Relaxed structures: C2/m Ca3V2O8(100) on C2/m AlNbO4(20-1)

2 cells of Ca3V2O8(100) on 3 of AlNbO4(20-1), with [01-1] along [132]; the film is strained by +5.0% and +2.7% in the plane and −3.6% along its normal. The learned potential PET-MAD placed the film on the substrate, for up to three pairs of terminations. DFT then relaxed up to 6 Å on each side of the interface, with the rest of the substrate held and the rest of the film rigid, and the same atoms of each slab alone.

The interface (24 Al, 30 Ca, 24 Nb, 176 O and 20 V atoms), relaxed in r2SCAN+rVV10:
274
Lattice="5.6323 7.3836 0 -5.6323 7.3836 0 0 0 56" pbc="T T F"
O -3.754 5.112 6.99
O 0.001 5.112 6.99
O 3.756 5.112 6.99
Nb -1.876 5.038 7.709
Nb 1.879 5.038 7.709
Nb 0.002 12.422 7.709
O -1.877 3.496 8.605
O 1.877 3.496 8.605
O 0 10.88 8.605
O -1.881 6.371 8.871
O 1.874 6.371 8.871
O -0.003 13.755 8.871
O 0 1.669 9.538
O -1.877 9.052 9.538
O 1.878 9.052 9.538
Al -3.755 9.456 9.758
Al 0 9.456 9.758
Al 3.755 9.456 9.758
Al 0.001 0.053 10.438
Al -1.876 7.437 10.438
Al 1.879 7.437 10.438
O -3.754 7.761 10.637
O 0 7.761 10.637
O 3.755 7.761 10.637
O -1.878 2.94 11.346
O 1.877 2.94 11.346
O 0 10.323 11.346
O -1.878 5.833 11.391
O 1.877 5.833 11.391
O -0.001 13.217 11.391
O 0 0.974 12.229
O -1.878 8.357 12.229
O 1.877 8.357 12.229
Nb -1.877 4.42 12.487
Nb 1.878 4.42 12.487
Nb 0 11.804 12.487
Nb -3.755 8.455 12.778
Nb 0 8.455 12.778
Nb 3.754 8.455 12.778
O 0 4.503 13.048
O -1.877 11.887 13.048
O 1.877 11.887 13.048
O -1.877 2.557 13.905
O 1.877 2.557 13.905
O -3.755 7.04 13.876
O 0 7.04 13.876
O 3.755 7.04 13.876
O 0 9.941 13.905
O -1.877 5.062 14.578
O 1.877 5.062 14.578
O 0 12.446 14.578
Al -3.755 5.431 14.754
Al 0 5.431 14.754
Al 3.755 5.431 14.754
Al -1.877 3.363 15.562
Al 1.877 3.363 15.562
Al 0 10.747 15.562
O 0 3.732 15.738
O -1.877 11.116 15.738
O 1.877 11.116 15.738
O -3.755 6.237 16.411
O 0 6.237 16.411
O 3.755 6.237 16.411
O -3.755 9.138 16.44
O 0 9.138 16.44
O 3.755 9.138 16.44
O -1.877 4.29 17.269
O 1.877 4.29 17.269
O 0 11.674 17.269
Nb -3.755 7.725 17.544
Nb 0 7.725 17.544
Nb 3.755 7.725 17.544
Nb 0 4.408 17.821
Nb -1.877 11.792 17.821
Nb 1.877 11.792 17.821
O 0 0.459 18.096
O -1.877 7.843 18.096
O 1.877 7.843 18.096
O 0 2.995 18.925
O -1.877 10.379 18.925
O 1.877 10.379 18.925
O -3.755 5.896 18.954
O 0 5.896 18.954
O 3.755 5.896 18.954
O -3.755 8.401 19.627
O 0 8.401 19.627
O 3.755 8.401 19.627
Al 0 1.387 19.803
Al -1.877 8.77 19.803
Al 1.877 8.77 19.803
Al -3.755 6.702 20.611
Al 0 6.702 20.611
Al 3.755 6.702 20.611
O -1.877 7.071 20.787
O 1.877 7.071 20.787
O 0 14.455 20.787
O 0 2.193 21.461
O -3.755 5.094 21.49
O 0 5.094 21.49
O 3.755 5.094 21.49
O -1.877 9.576 21.461
O 1.877 9.576 21.461
O -3.749 7.648 22.309
O -0.001 7.64 22.314
O 3.75 7.656 22.294
Nb -0.001 3.685 22.59
Nb -1.879 11.069 22.595
Nb 1.883 11.064 22.59
Nb -0.004 0.345 22.841
Nb -1.876 7.743 22.866
Nb 1.88 7.736 22.864
O -1.873 3.76 23.106
O 1.883 3.749 23.161
O -0.007 11.108 23.154
O -0.029 13.619 23.803
O -1.877 6.289 23.9
O 1.903 6.277 23.893
O 1.886 9.187 24.049
O -0.008 1.769 24.064
O -1.868 9.177 24.084
O -0.012 4.365 24.677
O -1.872 11.761 24.735
O 1.887 11.755 24.664
Al -1.885 4.749 24.911
Al 1.855 4.718 24.911
Al 0.029 12.094 24.876
Al -0.102 2.685 25.607
Al -1.843 10.097 25.644
Al 1.956 10.08 25.636
O -1.883 3.132 25.788
O 1.864 3.128 25.893
O 0.026 10.531 25.915
O 0.229 13.294 26.245
O 1.644 5.797 26.391
O -1.893 5.865 26.427
O 1.812 8.767 26.858
O 0.005 1.533 26.986
O -1.878 8.89 27.018
Nb 0.021 14.474 27.543
Nb 1.821 7.063 27.631
Nb -1.913 7.084 27.723
O 3.742 6.967 27.882
Ca 1.857 2.506 28.133
O -0.034 7.356 28.248
O -3.797 7.468 28.259
Ca 0.178 9.915 28.28
O -1.891 11.33 28.338
O 2.071 11.316 28.399
O -0.115 13.251 29.118
V 3.767 5.304 29.317
O 2.03 5.882 29.325
O -1.925 6.098 29.436
V -2.62 4.452 29.662
O -1.238 3.549 29.942
O 1.75 8.741 29.972
O -1.125 9.077 30.22
O -3.99 9.334 30.419
Ca 0.207 7.052 30.608
O 4.521 8.093 30.568
Ca -4.726 6.947 30.793
O -1.641 12.116 30.872
O 2.041 12.008 31.1
V 2.965 8.392 31.161
V -2.503 8.989 31.237
Ca -0.218 2.846 31.794
O -2.669 7.431 31.946
O 2.363 7.034 32.004
Ca 0.218 10.784 32.164
O 3.159 9.646 32.335
O -2.354 10.103 32.477
O -0.085 5.792 32.588
O 0.2 13.167 32.685
Ca 3.007 5.067 32.941
O 0.366 1.118 33.016
Ca -2.51 5.308 33.045
O 0.136 8.535 32.971
V 0.195 7.046 33.769
V 0.208 14.426 33.829
O -1.166 3.809 34.322
O 1.575 3.805 34.328
O -1.166 11.192 34.322
O 1.575 11.188 34.328
Ca -2.613 9.079 34.584
Ca 3.019 9.079 34.584
O -4.065 6.969 34.85
O -1.172 6.957 34.828
O 1.567 6.969 34.85
O 4.46 6.957 34.828
V 0.202 3.653 35.355
V 0.202 11.037 35.355
O 0.198 2.143 36.148
O 0.198 9.526 36.148
Ca -2.613 5.624 36.302
Ca 3.019 5.624 36.302
O 0.2 4.914 36.502
O 0.2 12.298 36.502
O -2.598 8.074 36.769
O 3.034 8.074 36.769
Ca -5.432 7.365 36.969
Ca 0.201 7.365 36.969
O -2.615 3.461 37.118
O -2.615 10.845 37.118
V -2.612 9.336 37.915
V 3.02 9.336 37.915
O -3.982 6.029 38.428
O -1.241 6.025 38.434
O 1.65 6.029 38.428
O 4.391 6.025 38.434
Ca 0.203 3.915 38.691
Ca 0.203 11.299 38.691
O -3.988 9.177 38.934
O 1.644 9.177 38.934
O -1.249 1.805 38.956
O -1.249 9.189 38.956
V -2.614 5.873 39.462
V 3.018 5.873 39.462
O -2.618 4.363 40.254
O 3.014 4.363 40.254
Ca 0.203 0.461 40.408
Ca 0.203 7.844 40.408
O -2.616 7.134 40.608
O 3.016 7.134 40.608
O 0.218 2.91 40.875
O 0.218 10.294 40.875
Ca -2.615 9.585 41.075
Ca 3.017 9.585 41.075
O 0.201 5.681 41.224
O 0.201 13.065 41.224
V 0.204 4.173 42.021
V 0.204 11.556 42.021
O -4.058 8.245 42.541
O -1.166 8.249 42.535
O 1.575 8.245 42.541
O 4.466 8.249 42.535
Ca -2.613 6.135 42.797
Ca 3.019 6.135 42.797
O -1.172 4.013 43.041
O -1.172 11.397 43.041
O 1.567 4.026 43.063
O 1.567 11.409 43.063
V 0.202 0.71 43.568
V 0.202 8.093 43.568
O 0.281 6.588 44.312
O 0.281 13.972 44.312
Ca -2.634 10.098 44.521
Ca 2.998 10.098 44.521
O 0.092 1.974 44.733
O 0.092 9.357 44.733
O -2.25 5.228 45.044
O 3.382 5.228 45.044
Ca 0.105 4.459 45.1
Ca 0.105 11.842 45.1
O -2.701 7.953 45.35
O 2.931 7.953 45.35
V -2.462 6.489 46.202
V 3.171 6.489 46.202
O 1.727 3.312 46.459
O 1.727 10.696 46.459
Ca 0.591 0.95 46.791
Ca 0.591 8.334 46.791
O -3.949 6.198 47.001
O 1.683 6.198 47.001
O -1.037 6.495 47.178
O 4.595 6.495 47.178
O -1.101 3.187 47.287
O -1.101 10.57 47.287
V -2.8 10.366 47.797
V 2.832 10.366 47.797
Ca 0.351 4.813 48.185
O -3.247 8.812 48.211
O 2.385 8.812 48.211
Ca 0.351 12.197 48.185
O 2.326 4.032 49.006
O 2.326 11.416 49.006

The strained slab of C2/m Ca3V2O8(100) alone (30 Ca, 80 O and 20 V atoms), relaxed in r2SCAN+rVV10:
130
Lattice="5.6323 7.3836 0 -5.6323 7.3836 0 0 0 34.56" pbc="T T F"
O -1.874 3.787 6.973
O -1.88 11.168 6.97
Ca 0.094 2.987 7.749
Ca 0.09 10.373 7.75
O -1.976 6.396 7.773
O 3.657 6.393 7.769
V -2.404 4.835 8.175
V 3.228 4.833 8.173
O 1.533 4.605 8.681
O 1.531 11.991 8.677
O -4.178 8.698 8.787
O 1.454 8.703 8.79
O -1.261 9.022 8.988
O 4.373 9.021 8.988
Ca -0.201 6.868 9.226
Ca -0.199 14.247 9.223
O -1.321 4.524 9.534
O -1.317 11.903 9.528
V -2.758 8.712 9.769
V 2.877 8.71 9.769
O -2.505 7.244 10.614
O 3.127 7.239 10.609
Ca 0.253 3.308 10.865
O -2.987 9.963 10.935
O 2.651 9.959 10.938
Ca 0.262 10.692 10.863
O 0.37 13.178 11.25
O 0.367 5.795 11.251
Ca -2.665 5.086 11.416
Ca 2.965 5.078 11.409
O 0.13 1.16 11.62
O 0.13 8.544 11.619
V 0.201 7.058 12.409
V 0.2 14.441 12.408
O -1.179 3.809 12.919
O 1.562 3.805 12.926
O -1.179 11.193 12.919
O 1.562 11.189 12.926
Ca -2.626 9.079 13.182
Ca 3.006 9.079 13.182
O -4.078 6.969 13.448
O -1.185 6.957 13.426
O 1.554 6.969 13.448
O 4.447 6.957 13.426
V 0.189 3.653 13.953
V 0.189 11.037 13.953
O 0.185 2.143 14.745
O 0.185 9.527 14.745
Ca -2.626 5.625 14.9
Ca 3.006 5.625 14.9
O 0.187 4.915 15.1
O 0.187 12.299 15.1
O -2.611 8.074 15.367
O 3.021 8.074 15.367
Ca -5.445 7.366 15.566
Ca 0.188 7.366 15.566
O -2.628 3.461 15.715
O -2.628 10.845 15.715
V -2.625 9.337 16.512
V 3.007 9.337 16.512
O -3.995 6.029 17.026
O -1.254 6.025 17.032
O 1.637 6.029 17.026
O 4.378 6.025 17.032
Ca 0.19 3.916 17.288
Ca 0.19 11.299 17.288
O -4.002 9.177 17.532
O 1.631 9.177 17.532
O -1.262 1.806 17.554
O -1.262 9.19 17.554
V -2.627 5.873 18.059
V 3.005 5.873 18.059
O -2.631 4.363 18.852
O 3.001 4.363 18.852
Ca 0.19 0.461 19.006
Ca 0.19 7.845 19.006
O -2.629 7.135 19.206
O 3.003 7.135 19.206
O 0.205 2.911 19.473
O 0.205 10.294 19.473
Ca -2.628 9.586 19.673
Ca 3.004 9.586 19.673
O 0.188 5.681 19.822
O 0.188 13.065 19.822
V 0.191 4.173 20.619
V 0.191 11.557 20.619
O -4.071 8.245 21.139
O -1.179 8.249 21.132
O 1.562 8.245 21.139
O 4.453 8.249 21.132
Ca -2.626 6.136 21.395
Ca 3.006 6.136 21.395
O -1.185 4.014 21.639
O -1.185 11.397 21.639
O 1.554 4.026 21.661
O 1.554 11.409 21.661
V 0.189 0.71 22.166
V 0.189 8.094 22.166
O 0.268 6.588 22.91
O 0.268 13.972 22.91
Ca -2.647 10.098 23.119
Ca 2.986 10.098 23.119
O 0.079 1.974 23.33
O 0.079 9.358 23.33
O -2.263 5.229 23.642
O 3.369 5.229 23.642
Ca 0.092 4.459 23.698
Ca 0.092 11.843 23.698
O -2.714 7.953 23.948
O 2.918 7.953 23.948
V -2.475 6.489 24.799
V 3.158 6.489 24.799
O 1.714 3.313 25.057
O 1.714 10.696 25.057
Ca 0.578 0.951 25.389
Ca 0.578 8.334 25.389
O -3.962 6.198 25.598
O 1.67 6.198 25.598
O -1.05 6.496 25.776
O 4.582 6.496 25.776
O -1.114 3.187 25.884
O -1.114 10.571 25.884
V -2.813 10.366 26.395
V 2.819 10.366 26.395
Ca 0.338 4.814 26.783
O -3.26 8.813 26.808
O 2.372 8.813 26.808
Ca 0.338 12.197 26.783
O 2.313 4.032 27.604
O 2.313 11.416 27.604
